Relaxed surfaces of BeMg15Si15SnAs24P8 (P1)

Miller indices refer to the conventional cell with roughly a = 12.1 Å, b = 11.7 Å, c = 11.6 Å, alpha = 90.0°, beta = 118.2°, gamma = 90.0°. A slab's termination, or an adsorbate's site, needn't be the most stable one. Unless it was free, the lattice is the bulk crystal's, which may come from another functional.

A (12-2) slab (72 As, 3 Be, 45 Mg, 24 P, 45 Si and 3 Sn atoms), relaxed in r2SCAN with the first 64 atoms held:
192
Lattice="16.4795 0 0 0.1535 21.4088 0 0 0 24.9816" pbc="T T F"
As 7.025 2.74 11.289
As 2.986 8.116 11.281
As 11.26 8.075 11.277
As 7.176 13.408 11.308
As 15.408 13.41 11.279
Si 13.501 14.767 11.306
As 3.148 18.681 11.335
As 11.33 18.71 11.29
Si 5.085 4.1 11.401
Si 1.035 9.429 11.363
Si 9.344 9.431 11.392
As 3.327 13.54 11.423
Si 5.281 14.797 11.447
Si 1.241 20.047 11.426
Si 9.415 20.099 11.408
As 15.546 2.968 11.472
Be 1.081 4.14 11.549
Mg 9.307 4.08 11.498
Si 13.482 4.13 11.458
As 15.616 8.055 11.54
Mg 5.26 9.367 11.463
Mg 13.446 9.462 11.505
Mg 9.368 14.805 11.503
Mg 1.096 14.853 11.47
Mg 13.52 20.074 11.533
Mg 5.285 20.155 11.5
As 11.579 2.725 11.583
As 3.049 2.848 11.584
As 7.467 8.018 11.559
As 11.575 13.424 11.573
As 15.759 18.74 11.575
As 7.469 18.768 11.608
As 1.17 0.026 13.333
As 9.439 0.041 13.339
As 5.321 5.452 13.317
As 9.495 10.765 13.342
As 13.659 16.079 13.277
As 13.56 5.466 13.377
As 1.096 10.645 13.366
Mg 7.159 1.332 13.462
Si 3.083 1.397 13.471
Si 11.385 1.374 13.502
Mg 15.407 1.361 13.51
P 0.904 5.325 13.487
Mg 3.041 6.725 13.469
Si 7.319 6.702 13.503
Si 15.554 6.702 13.46
Mg 11.304 6.764 13.508
Sn 3.237 12.096 13.547
Mg 7.251 12.091 13.546
Si 11.436 12.087 13.51
Mg 15.423 12.078 13.512
As 5.427 15.99 13.536
Mg 3.174 17.309 13.533
Si 7.33 17.413 13.541
Mg 11.393 17.353 13.499
Si 15.604 17.409 13.502
P 4.938 0.097 13.649
P 13.217 0.057 13.662
P 9.169 5.415 13.704
P 5.231 10.586 13.669
P 13.262 10.757 13.695
P 0.955 16.093 13.691
P 9.178 16.124 13.677
As 11.283 2.562 6.843
As 15.467 18.615 6.808
As 7.292 18.679 6.842
As 3.005 2.645 6.873
As 15.442 7.849 6.863
As 7.154 7.881 6.862
As 2.931 13.308 6.858
As 11.616 13.462 7.017
As 15.753 2.705 7.113
As 7.509 2.476 7.327
As 3.387 7.791 7.349
As 11.672 7.792 7.321
As 7.673 13.194 7.318
As 3.569 18.47 7.309
As 11.694 18.521 7.281
As 15.511 13.414 7.415
Mg 13.41 3.871 7.613
Mg 5.197 3.769 7.705
Mg 1.095 9.088 7.686
Mg 9.335 9.052 7.689
Mg 5.223 14.396 7.716
Si 13.718 19.612 7.73
Mg 1.219 19.653 7.663
Mg 9.441 19.881 7.666
Si 9.538 3.58 7.756
Si 1.273 3.667 7.813
Si 5.418 8.915 7.785
Si 13.703 8.885 7.777
Si 9.701 14.333 7.811
Si 1.197 14.368 7.785
Si 5.536 19.669 7.761
Be 13.424 14.475 7.957
As 5.256 0.079 9.201
As 9.44 5.394 9.193
As 13.58 10.716 9.183
As 5.349 10.78 9.176
Mg 3.053 12.117 9.218
As 9.485 16.143 9.21
As 1.252 16.2 9.182
Mg 15.437 17.479 9.236
As 13.521 21.36 9.219
Mg 11.22 1.44 9.281
Mg 3.015 1.474 9.296
Mg 7.17 6.726 9.269
Mg 15.444 6.696 9.277
Mg 11.349 12.098 9.292
Si 15.528 12.057 9.344
Si 11.489 17.379 9.319
Mg 7.239 17.524 9.262
Si 7.248 1.35 9.374
Sn 15.54 1.397 9.363
Si 3.145 6.676 9.413
Si 11.431 6.679 9.371
Si 7.365 12.051 9.352
P 13.337 16.021 9.44
Si 3.307 17.381 9.365
As 1.2 5.303 9.509
P 0.916 10.776 9.547
P 9.098 0.056 9.616
P 5.015 5.42 9.597
P 13.277 5.394 9.608
P 9.198 10.736 9.563
P 5.158 16.098 9.611
P 1.218 21.285 9.557
As 2.941 2.747 15.366
As 11.186 2.731 15.405
Si 1.025 4.099 15.427
As 7.162 8.016 15.436
As 15.363 8.063 15.376
As 11.213 13.49 15.373
As 15.422 18.81 15.367
As 7.178 18.895 15.366
Si 13.445 9.443 15.544
Si 9.265 14.831 15.537
Si 5.205 20.183 15.512
Si 13.509 20.165 15.52
As 7.297 2.881 15.635
Si 9.288 4.121 15.551
Mg 5.066 4.224 15.644
Si 5.257 9.386 15.564
As 3.246 13.702 15.567
Si 1.189 14.881 15.606
Be 5.225 14.903 15.631
Mg 13.434 14.863 15.645
As 15.537 2.793 15.742
Mg 13.323 4.183 15.691
As 3.261 8.108 15.746
Mg 1.027 9.467 15.728
Mg 9.246 9.541 15.695
As 7.21 13.598 15.747
As 3.265 18.838 15.714
As 11.568 18.808 15.716
Mg 1.075 20.245 15.695
Mg 9.396 20.226 15.703
As 11.467 8.148 15.798
As 15.713 13.516 15.759
Si 7.436 11.744 17.142
Si 3.432 17 17.078
Si 11.666 16.995 17.148
Si 15.658 0.97 17.161
Si 3.344 6.29 17.161
Si 11.592 6.309 17.206
Si 15.784 11.684 17.16
Mg 7.256 17.123 17.219
Mg 15.404 6.413 17.333
Mg 11.358 11.819 17.319
Sn 7.391 0.985 17.373
Mg 2.947 1.13 17.365
Mg 11.305 1.075 17.382
Mg 7.19 6.323 17.364
Mg 3.155 11.855 17.359
Mg 15.47 17.198 17.359
As 1.285 5.196 17.491
As 9.575 5.165 17.639
As 5.46 10.551 17.597
As 13.738 10.579 17.585
P 5.145 15.851 17.625
As 9.608 15.925 17.591
As 1.372 16.027 17.65
As 13.795 21.249 17.587
As 5.303 21.102 17.676
P 9.146 10.778 17.939
P 4.989 5.264 18.007
P 13.262 5.298 18.021
P 0.995 10.705 17.973
P 13.342 15.993 17.965
P 0.985 21.378 18.01
P 9.459 21.176 18.108

A (12-2) slab (72 As, 3 Be, 45 Mg, 24 P, 45 Si and 3 Sn atoms), relaxed in r2SCAN with the first 64 atoms held:
192
Lattice="16.4795 0 0 0.1535 21.4088 0 0 0 25.0029" pbc="T T F"
As 13.517 0.088 11.342
As 1.202 5.402 11.277
As 5.345 10.759 11.333
As 13.615 10.773 11.339
As 9.496 16.184 11.317
As 1.256 16.198 11.377
As 5.272 21.377 11.366
Mg 2.966 1.402 11.512
Sn 7.258 1.42 11.547
Mg 11.273 1.415 11.546
Si 15.458 1.41 11.511
As 9.448 5.313 11.536
Mg 7.196 6.633 11.533
Si 3.146 6.732 11.502
Si 11.352 6.736 11.541
Mg 15.415 6.677 11.499
Mg 3.103 12.094 11.51
Si 7.258 12.13 11.471
Mg 11.334 12.065 11.462
Si 15.56 12.107 11.502
P 5.079 16.057 11.487
Si 3.25 17.434 11.46
Si 11.494 17.434 11.503
Mg 7.216 17.457 11.469
Mg 15.48 17.496 11.508
P 9.114 10.829 11.649
P 0.804 0.081 11.695
P 4.977 5.416 11.691
P 13.2 5.448 11.677
P 0.913 10.789 11.662
P 13.345 16.148 11.704
P 9.406 21.319 11.669
As 15.222 2.796 13.406
As 2.977 8.131 13.395
As 11.184 8.172 13.398
As 7.126 13.466 13.396
As 15.373 13.464 13.425
Si 5.219 14.823 13.424
As 3.047 18.766 13.407
Si 13.282 4.155 13.519
Si 1.062 9.487 13.51
Si 9.233 9.485 13.481
As 11.524 13.596 13.54
As 11.345 18.737 13.452
Si 9.438 20.103 13.543
Si 1.132 20.155 13.525
As 7.264 3.024 13.59
Mg 1.025 4.136 13.616
Si 5.199 4.186 13.575
Mg 13.457 9.423 13.58
Mg 5.164 9.518 13.622
Mg 1.085 14.861 13.62
Mg 9.293 14.909 13.587
Si 13.478 14.853 13.565
Mg 13.482 20.211 13.618
As 3.296 2.781 13.7
As 11.246 2.904 13.701
Be 9.278 4.196 13.666
As 7.334 8.111 13.657
As 15.664 8.073 13.677
As 3.292 13.48 13.69
As 7.477 18.796 13.692
As 15.666 18.824 13.726
Mg 5.238 20.13 13.65
As 13.568 5.224 6.919
As 5.354 5.302 6.891
As 1.07 10.461 6.894
As 1.319 21.318 6.92
As 9.577 21.285 6.935
As 9.442 10.639 6.956
As 13.656 15.892 6.971
P 0.804 5.262 7.437
P 5.164 10.422 7.39
As 5.387 15.667 7.352
P 13.147 10.607 7.51
P 0.861 15.924 7.504
P 9.097 15.987 7.482
P 5.031 21.321 7.476
P 13.264 21.318 7.481
Mg 7.194 1.049 7.625
Mg 15.411 1.074 7.645
P 9.092 5.319 7.551
Mg 3.107 6.456 7.614
Mg 11.383 6.46 7.643
Sn 3.05 11.73 7.703
Mg 15.442 11.766 7.66
Mg 7.255 11.855 7.679
Mg 11.436 17.068 7.673
Si 2.919 0.948 7.808
Si 11.154 0.943 7.84
Si 7.102 6.308 7.839
Si 15.316 6.27 7.812
Mg 3.186 16.95 7.792
Si 15.39 16.975 7.849
Si 11.198 11.654 7.855
Si 7.136 16.948 7.91
As 3.014 2.786 9.215
As 15.369 8.099 9.237
As 11.241 13.516 9.228
As 7.214 18.865 9.191
As 15.49 18.857 9.21
As 11.24 2.781 9.252
Si 1.046 4.087 9.324
As 7.193 8.078 9.311
As 7.346 2.869 9.433
Si 9.301 4.13 9.433
Mg 13.44 4.214 9.408
Mg 5.184 4.282 9.374
Si 5.247 9.413 9.377
Si 13.411 9.43 9.396
Mg 1.094 9.514 9.411
Mg 9.35 9.565 9.405
As 3.234 13.687 9.4
Si 9.249 14.824 9.386
Si 1.162 14.852 9.441
Si 5.222 20.137 9.359
Mg 9.484 20.187 9.376
Si 13.518 20.162 9.377
Mg 1.198 20.304 9.404
Mg 13.539 14.873 9.459
As 15.594 2.759 9.592
As 3.291 8.102 9.597
As 11.478 8.095 9.623
As 15.742 13.451 9.603
As 7.213 13.583 9.618
Be 5.263 14.902 9.572
As 3.305 18.8 9.56
As 11.636 18.769 9.591
As 9.353 0.118 15.413
As 1.154 0.157 15.394
As 13.517 5.507 15.412
As 5.261 5.562 15.441
As 1.205 10.831 15.429
As 5.372 16.168 15.352
As 9.285 10.724 15.464
As 13.624 16.127 15.539
Si 3.124 1.438 15.641
Si 11.277 1.475 15.622
P 9.126 5.403 15.567
Si 15.517 6.743 15.637
Si 7.273 6.763 15.592
Si 7.323 17.477 15.639
Mg 15.398 1.502 15.711
Mg 11.281 6.842 15.691
Mg 3.054 6.893 15.733
Si 3.149 12.142 15.663
Sn 11.446 12.139 15.697
Mg 7.218 12.238 15.733
Mg 15.475 12.186 15.737
Mg 3.176 17.539 15.75
Si 15.562 17.5 15.688
P 5 0.151 15.836
P 13.173 0.201 15.799
Mg 7.186 1.54 15.778
P 0.908 5.457 15.834
P 9.231 16.252 15.816
Mg 11.445 17.534 15.808
P 13.463 10.625 15.864
P 5.036 10.862 15.874
P 0.962 16.235 15.852
Si 9.048 3.75 17.101
Si 0.76 14.463 17.148
Be 13.529 14.607 17.14
Si 0.805 3.695 17.184
Si 13.255 8.914 17.227
Si 4.969 9.052 17.186
Si 9.285 14.543 17.216
Si 5.035 19.786 17.175
Si 13.241 19.846 17.16
Mg 5.248 14.494 17.342
Mg 5.125 3.905 17.398
Mg 13.366 3.859 17.38
Mg 9.284 9.081 17.422
Mg 1.048 9.179 17.406
Mg 9.354 19.898 17.393
Mg 1.123 19.961 17.389
As 2.825 2.587 17.673
As 11.027 2.619 17.658
As 15.266 7.81 17.715
As 6.962 7.861 17.663
As 2.787 13.322 17.674
As 7.027 18.634 17.662
As 15.265 18.738 17.664
As 11.444 13.705 17.791
As 15.351 13.576 18.004
As 15.554 2.66 18.121
As 11.488 7.914 18.143
As 7.563 13.408 18.096
As 3.305 18.762 18.123
As 7.347 2.79 18.16
As 3.247 8.029 18.153
As 11.563 18.796 18.166

A (-122) slab (72 As, 3 Be, 45 Mg, 24 P, 45 Si and 3 Sn atoms), relaxed in r2SCAN with the first 64 atoms held:
192
Lattice="16.4695 0 0 -0.1445 21.4088 0 0 0 25.05" pbc="T T F"
P 0.925 0.043 11.319
P 9.172 0.083 11.28
P 4.977 5.374 11.302
P 13.226 5.406 11.285
P 0.82 10.743 11.287
P 5.11 16.017 11.326
Si 11.393 4.102 11.386
Mg 7.208 4.151 11.44
P 13.127 16.106 11.353
Si 7.206 20.136 11.418
Si 3.103 4.133 11.543
Mg 15.41 4.103 11.472
Si 7.217 9.346 11.547
Mg 11.297 9.37 11.523
Si 15.469 9.397 11.481
Mg 3.019 9.464 11.469
P 9.082 10.574 11.497
Si 3.182 14.77 11.486
Be 7.057 14.847 11.502
Si 11.276 14.8 11.505
Mg 15.342 14.787 11.489
Mg 2.92 20.076 11.467
Si 15.412 20.138 11.487
Mg 11.187 20.157 11.471
As 5.195 21.339 11.48
As 13.599 0.051 11.638
As 9.47 5.442 11.622
As 1.175 5.456 11.621
As 5.301 10.722 11.63
As 1.203 16.07 11.644
As 13.53 10.736 11.659
As 9.18 15.979 11.653
As 11.525 2.757 13.335
As 15.606 8.023 13.405
Mg 1.005 12.081 13.438
As 3.229 13.428 13.402
As 11.435 13.426 13.41
As 7.308 18.838 13.378
As 15.546 18.797 13.411
Mg 9.363 1.336 13.49
Mg 1.08 1.364 13.498
Mg 5.139 6.608 13.511
Mg 13.407 6.652 13.49
As 7.327 7.995 13.463
Si 5.164 12.105 13.534
Mg 9.206 12.094 13.506
As 7.041 13.569 13.48
Mg 5.13 17.433 13.453
Si 9.175 17.416 13.547
Mg 13.325 17.471 13.477
Sn 5.16 1.396 13.611
Si 13.431 1.386 13.571
As 3.107 2.986 13.616
Si 1.094 6.706 13.608
Si 9.286 6.706 13.612
As 3.006 8.073 13.65
Si 13.368 12.083 13.596
Si 0.98 17.412 13.58
As 15.361 2.738 13.69
As 7.275 2.854 13.68
As 11.221 8.036 13.74
As 2.898 18.758 13.716
As 11.099 18.785 13.665
As 15.279 13.448 13.77
P 13.277 0.043 6.983
P 5.03 0.079 6.954
P 0.727 5.442 7.031
P 5.023 10.817 7.004
P 13.196 10.885 6.96
P 9.022 16.118 6.966
P 0.835 16.171 6.973
P 9.405 5.309 7.13
As 9.45 10.809 7.153
As 5.314 16.361 7.341
As 1.341 0.195 7.41
As 9.567 0.204 7.356
As 5.517 5.578 7.373
As 1.296 10.963 7.373
As 13.611 16.351 7.381
As 13.345 5.407 7.46
Mg 7.131 9.56 7.583
Mg 15.37 9.781 7.626
Mg 2.996 15.061 7.641
Mg 11.254 15.127 7.618
Mg 7.061 20.388 7.604
Mg 15.302 20.355 7.648
Mg 3.004 4.427 7.707
Si 11.514 9.848 7.729
Si 3.327 9.833 7.806
Si 15.621 15.192 7.796
Si 7.31 15.251 7.849
Si 3.238 20.487 7.824
Si 11.444 20.483 7.806
Be 11.195 4.378 7.93
Si 15.515 4.425 7.852
Si 7.574 4.451 7.851
Mg 5.094 1.275 9.225
As 7.33 2.633 9.228
As 3.181 7.98 9.19
As 11.414 8.087 9.224
As 15.504 13.372 9.229
As 3.121 18.651 9.239
Mg 13.324 1.239 9.262
As 15.533 2.602 9.265
Mg 0.917 6.649 9.275
Mg 9.262 6.661 9.298
Mg 13.323 11.936 9.307
Mg 5.088 11.975 9.3
Mg 9.131 17.231 9.318
Mg 0.901 17.281 9.301
As 11.32 18.672 9.251
Si 9.305 1.347 9.395
Si 5.153 6.665 9.436
Si 13.325 6.704 9.426
Sn 9.16 12.049 9.447
Si 0.997 12.055 9.436
Si 1.059 1.328 9.452
As 11.217 2.768 9.451
As 15.256 8.068 9.549
As 7.087 13.641 9.526
Si 5.116 17.361 9.463
Si 13.299 17.383 9.475
As 7.066 8.004 9.633
As 2.935 13.39 9.602
As 11.294 13.495 9.585
As 7.033 18.726 9.556
As 15.232 18.722 9.63
As 2.965 2.71 9.67
P 13.268 0.034 15.372
P 1.085 5.335 15.409
P 9.123 5.427 15.445
P 5.009 10.789 15.373
P 13.224 10.761 15.419
P 0.811 16.088 15.403
P 9.06 16.138 15.379
Si 7.222 14.838 15.503
Si 7.264 4.137 15.643
Si 15.628 4.096 15.627
Be 3.004 4.156 15.602
Si 3.172 9.449 15.568
Si 11.388 9.445 15.639
Si 11.267 20.151 15.606
P 4.924 21.298 15.612
Mg 11.285 4.058 15.659
Mg 15.344 9.343 15.694
Mg 7.095 9.359 15.734
As 1.153 10.652 15.656
Mg 3.005 14.786 15.697
Mg 11.181 14.76 15.694
Si 15.401 14.848 15.673
As 5.251 16.127 15.739
Si 3.059 20.062 15.709
Mg 15.269 20.083 15.73
As 9.427 0.028 15.795
As 5.154 5.304 15.808
As 13.619 5.371 15.798
As 9.376 10.711 15.795
As 13.424 16.147 15.767
Mg 7.074 19.986 15.781
As 1.088 21.396 15.815
Si 1.336 1.898 17.102
Mg 5.192 1.79 17.234
Si 9.55 1.871 17.2
Si 5.357 7.156 17.197
Si 13.674 7.194 17.228
Si 9.473 12.564 17.168
Si 13.534 17.933 17.229
Mg 13.436 1.679 17.264
Mg 1.125 7.021 17.287
Mg 9.325 7.057 17.34
Mg 5.15 12.421 17.28
Mg 13.313 12.42 17.32
Si 5.326 17.857 17.271
Sn 1.23 12.549 17.4
Mg 0.945 17.655 17.364
Mg 9.221 17.688 17.355
As 7.451 13.674 17.519
As 15.773 2.907 17.637
As 3.393 8.355 17.63
As 7.526 2.971 17.661
As 3.065 3.177 17.705
As 11.654 8.317 17.686
As 3.267 18.895 17.738
As 11.511 19.038 17.658
As 15.488 13.855 17.792
As 11.299 2.911 18.081
As 7.107 8.167 18.123
As 15.427 8.211 18.125
As 11.168 13.623 18.119
As 3.193 13.82 18.207
As 7.065 18.857 18.221
As 15.283 18.936 18.153

A (1-10) slab (48 As, 2 Be, 30 Mg, 16 P, 30 Si and 2 Sn atoms), relaxed in r2SCAN with the first 59 atoms held:
128
Lattice="11.619 0 0 5.6968 15.8449 0 0 0 28.4975" pbc="T T F"
Mg 9.982 13.845 11.201
Be 15.891 13.86 11.199
As 2.614 0.003 11.322
Mg 10.051 2.037 11.301
Mg 4.201 2.062 11.262
Si 4.213 5.941 11.328
Si 10.017 5.905 11.312
As 2.976 7.957 11.288
Si 4.242 9.955 11.313
As 8.803 7.923 11.381
Si 10.071 9.905 11.368
As 8.523 11.692 11.424
As 14.507 11.903 11.458
P 5.635 9.926 13.088
P 11.512 9.908 13.111
As 5.679 13.718 13.082
Mg 1.371 3.8 13.199
Mg 12.886 7.783 13.228
Si 6.992 11.718 13.216
Mg 7.198 3.878 13.253
As 5.474 5.811 13.329
As 11.28 5.755 13.287
Mg 7.077 7.849 13.323
Si 12.919 11.685 13.257
As 11.516 13.538 13.263
Si 7.034 15.666 13.283
Sn 12.951 15.669 13.288
As 11.502 1.67 13.447
As 5.609 1.823 13.423
P 8.463 15.664 15.05
Si 4.141 1.621 15.239
Mg 4.222 9.573 15.181
Mg 10.04 9.576 15.207
As 8.275 11.559 15.205
Mg 15.783 13.574 15.214
Si 10.085 1.645 15.334
As 2.92 3.629 15.264
As 8.801 3.626 15.293
Si 4.231 5.579 15.331
Si 10.051 5.613 15.296
As 2.759 7.408 15.33
As 14.15 11.554 15.258
Mg 9.902 13.575 15.287
P 14.438 15.706 15.303
As 8.513 7.405 15.456
P 11.47 5.64 17.058
As 5.453 1.441 17.184
Mg 7.035 3.495 17.208
P 5.533 5.563 17.214
Si 12.956 7.339 17.187
As 5.822 9.384 17.227
Si 7.091 11.372 17.238
Mg 7.069 15.343 17.156
As 11.36 1.519 17.302
Mg 1.311 3.58 17.294
Si 6.999 7.335 17.281
As 11.695 9.344 17.257
Si 12.913 11.36 17.26
Mg 12.889 15.352 17.26
P 14.338 8.495 7.007
As 2.359 4.31 7.114
As 8.125 4.306 7.116
P 8.542 8.524 7.079
As 8.74 12.206 7.13
As 14.561 12.192 7.096
As 8.542 0.016 7.267
As 2.61 0.043 7.438
Mg 3.896 2.353 7.741
Mg 9.709 2.371 7.687
Mg 3.857 6.302 7.704
Mg 9.638 6.289 7.684
Si 3.776 10.123 7.822
Si 9.601 10.161 7.874
Si 9.685 14.122 7.991
Si 15.519 14.077 7.995
P 11.53 14.191 9.149
Si 7.241 0.153 9.245
Si 13.094 4.165 9.229
Mg 13.012 8.107 9.183
Mg 7.101 12.111 9.237
As 5.979 2.131 9.342
As 11.726 2.196 9.326
Si 7.281 4.142 9.251
Mg 7.237 8.106 9.263
As 5.513 10.086 9.343
Mg 12.993 12.13 9.298
Si 1.267 0.162 9.392
As 11.341 10.132 9.402
P 5.585 14.14 9.422
As 5.741 5.957 9.496
As 11.527 5.959 9.464
P 8.59 4.142 11.142
P 2.783 4.184 11.122
As 14.382 15.665 11.106
As 5.584 13.18 17.364
As 11.408 13.183 17.375
Be 4.211 5.281 19.024
As 2.794 7.064 19.035
P 8.544 11.389 19.005
P 14.337 11.362 19.044
Si 4.218 1.271 19.195
Mg 10.075 5.272 19.197
As 8.364 7.235 19.2
As 8.659 15.139 19.188
Si 10.077 1.209 19.268
As 8.636 3.122 19.344
As 2.955 3.303 19.314
Mg 4.204 9.273 19.317
Mg 10.026 9.318 19.343
Si 15.811 13.096 19.315
Si 9.995 13.151 19.302
As 14.498 15.101 19.301
Si 6.653 3.169 20.427
Si 12.639 3.138 20.517
Si 6.572 7.137 20.657
Mg 6.746 11.026 20.788
Mg 12.525 11.179 20.834
Mg 6.623 14.868 20.775
Mg 12.392 14.975 20.821
Sn 12.576 7.125 20.856
P 11.487 1.332 21.011
P 5.529 1.389 21.012
As 5.483 5.106 21
As 5.11 12.905 21.412
As 10.851 13.03 21.431
As 11.493 4.865 21.467
As 5.532 8.835 21.611
As 11.288 9.054 21.698

A (110) slab (48 As, 2 Be, 30 Mg, 16 P, 30 Si and 2 Sn atoms), relaxed in r2SCAN with the first 61 atoms held:
128
Lattice="11.619 0 0 5.711 15.8402 0 0 0 28.5297" pbc="T T F"
As 5.649 0.835 11.245
Mg 4.201 10.612 11.229
Mg 10.051 10.653 11.25
As 11.361 0.725 11.333
Si 10.157 2.745 11.254
Si 4.367 2.803 11.299
Mg 10.137 6.632 11.298
Mg 4.336 6.656 11.293
As 5.992 8.72 11.346
As 11.737 8.686 11.308
As 5.609 12.785 11.279
Si 15.76 14.611 11.322
Si 10.085 14.704 11.29
As 11.502 12.822 11.43
P 14.385 14.58 13.134
P 8.741 14.828 13.07
As 8.891 2.893 13.246
Mg 12.992 4.93 13.177
Mg 7.281 0.865 13.27
Mg 1.481 0.969 13.252
As 3.1 2.989 13.272
Mg 7.182 4.841 13.251
Si 7.252 8.824 13.349
Si 12.914 8.918 13.344
As 14.233 10.85 13.275
Sn 7.254 12.824 13.282
Si 12.956 12.819 13.286
As 8.674 6.968 13.442
As 2.809 7.094 13.433
As 8.714 10.684 13.477
P 5.767 8.843 15.052
P 11.448 9.005 15.116
As 11.389 5.113 15.206
Si 4.347 7.09 15.233
As 11.601 12.789 15.243
Mg 10.086 14.925 15.201
Mg 15.825 14.998 15.195
Si 4.313 3.095 15.289
Si 10.128 3.109 15.252
As 5.576 5.077 15.266
Si 10.146 7.128 15.264
Mg 4.285 10.904 15.28
Be 10.194 10.901 15.265
As 5.807 1.263 15.4
As 11.629 1.289 15.398
As 5.82 12.985 15.407
P 8.715 3.054 17.029
P 2.904 3.085 17.063
Mg 13.113 5.206 17.139
Mg 7.226 9.258 17.084
Si 1.505 1.316 17.229
Si 7.302 1.293 17.219
Mg 7.286 5.159 17.222
As 8.835 7.231 17.212
As 3.097 7.26 17.212
Mg 12.95 9.179 17.176
As 8.81 11.329 17.193
Si 12.915 13.096 17.224
As 8.453 15.145 17.21
As 14.197 15.091 17.21
Si 7.222 13.14 17.254
P 5.804 0.157 6.964
As 6.229 4.359 7.087
As 11.306 12.294 7.086
As 5.433 12.46 7.061
P 11.357 0.488 7.165
As 11.863 4.072 7.222
As 11.656 8.566 7.395
As 5.875 8.688 7.392
Mg 4.697 2.375 7.656
Mg 10.466 6.191 7.693
Mg 4.69 6.317 7.688
Si 10.466 14.376 7.802
Be 10.531 2.409 7.908
Si 16.174 14.52 7.856
Si 10.352 10.389 7.98
Si 4.541 10.497 7.963
Mg 7.17 0.639 9.1
Mg 7.109 12.47 9.149
Mg 1.299 0.616 9.2
Si 7.134 4.523 9.196
P 14.34 10.325 9.153
P 8.539 10.366 9.192
Mg 12.89 12.39 9.24
As 8.752 2.72 9.33
Si 12.872 4.465 9.261
As 2.621 6.446 9.275
As 8.455 6.51 9.301
Si 13.026 8.448 9.321
Si 7.227 8.502 9.334
As 14.454 14.421 9.38
As 8.754 14.453 9.352
As 2.842 2.712 9.482
P 5.821 4.54 11.102
P 11.572 4.511 11.132
As 14.462 11.32 17.408
P 11.541 13.138 19.03
P 5.806 13.153 19.04
As 11.458 5.545 19.149
As 5.648 9.491 19.147
As 6.014 1.482 19.168
As 11.866 1.491 19.207
Mg 4.274 3.382 19.223
Mg 10.061 3.371 19.208
Si 4.367 7.548 19.211
Si 10.098 7.466 19.206
As 11.41 9.394 19.238
Si 10.091 11.38 19.24
As 5.696 5.567 19.314
Si 4.3 11.455 19.308
Mg 10.09 15.226 19.295
Mg 15.941 15.236 19.253
Si 7.603 5.546 20.54
Si 7.733 1.602 20.713
Sn 13.44 5.54 20.724
Mg 13.406 13.53 20.739
Si 1.97 1.472 20.771
Mg 7.662 9.552 20.786
Mg 13.521 9.714 20.751
Mg 7.577 13.412 20.828
P 8.819 7.297 21.049
P 3.203 7.552 21.118
As 8.578 3.648 21.426
As 9.19 11.511 21.355
As 15.042 11.669 21.417
As 14.606 15.747 21.531
As 2.954 3.4 21.574
As 8.797 15.596 21.606
